Relaxed crystal structures

V7Pt (Im-3m), relaxed in r2SCAN:
{"group": "Im-3m", "cell": {"a": 5.976}, "sites": [["V", "6b", 0, 0.5, 0.5], ["V", "8c", 0.25, 0.25, 0.25], ["Pt", "2a", 0, 0, 0]]}

V3Pt (Pm-3n), relaxed in r2SCAN:
{"group": "Pm-3n", "cell": {"a": 4.794}, "sites": [["V", "6c", 0.25, 0, 0.5], ["Pt", "2a", 0, 0, 0]]}

VPt (Pmma), relaxed in r2SCAN:
{"group": "Pmma", "cell": {"a": 4.455, "b": 2.699, "c": 4.77}, "sites": [["V", "2e", 0.25, 0, 0.3276], ["Pt", "2f", 0.25, 0.5, 0.8234]]}

VPt2 (Immm), relaxed in r2SCAN:
{"group": "Immm", "cell": {"a": 2.728, "b": 8.36, "c": 3.827}, "sites": [["V", "2a", 0, 0, 0], ["Pt", "4g", 0, 0.3382, 0]]}

V7Pt (Pm-3), relaxed in r2SCAN:
{"group": "Pm-3", "cell": {"a": 4.767}, "sites": [["V", "6f", 0.2541, 0, 0.5], ["V", "1b", 0.5, 0.5, 0.5], ["Pt", "1a", 0, 0, 0]]}

V5Pt (C2/m), relaxed in r2SCAN:
{"group": "C2/m", "cell": {"a": 8.996, "b": 4.2, "c": 5.197, "beta": 125.03}, "sites": [["Pt", "2a", 0, 0, 0], ["V", "2c", 0, 0, 0.5], ["V", "4i", 0.338, 0, 0.1711], ["V", "4i", 0.3271, 0, 0.6541]]}

V7Pt (I4/mmm), relaxed in r2SCAN:
{"group": "I4/mmm", "cell": {"a": 4.222, "c": 11.963}, "sites": [["Pt", "2a", 0, 0, 0], ["V", "2b", 0, 0, 0.5], ["V", "8g", 0, 0.5, 0.1292], ["V", "4e", 0, 0, 0.2541]]}

V3Pt (P4/mmm), no spin, relaxed in r2SCAN:
{"group": "P4/mmm", "cell": {"a": 4.115, "c": 3.234}, "sites": [["V", "1a", 0, 0, 0], ["V", "2e", 0, 0.5, 0.5], ["Pt", "1c", 0.5, 0.5, 0]]}

VPt3 (I4/mmm), relaxed in r2SCAN:
{"group": "I4/mmm", "cell": {"a": 3.861, "c": 7.904}, "sites": [["V", "2a", 0, 0, 0], ["Pt", "2b", 0, 0, 0.5], ["Pt", "4d", 0, 0.5, 0.25]]}

V3Pt (Pm-3n), relaxed in PBEsol:
{"group": "Pm-3n", "cell": {"a": 4.754}, "sites": [["V", "6c", 0.25, 0, 0.5], ["Pt", "2a", 0, 0, 0]]}
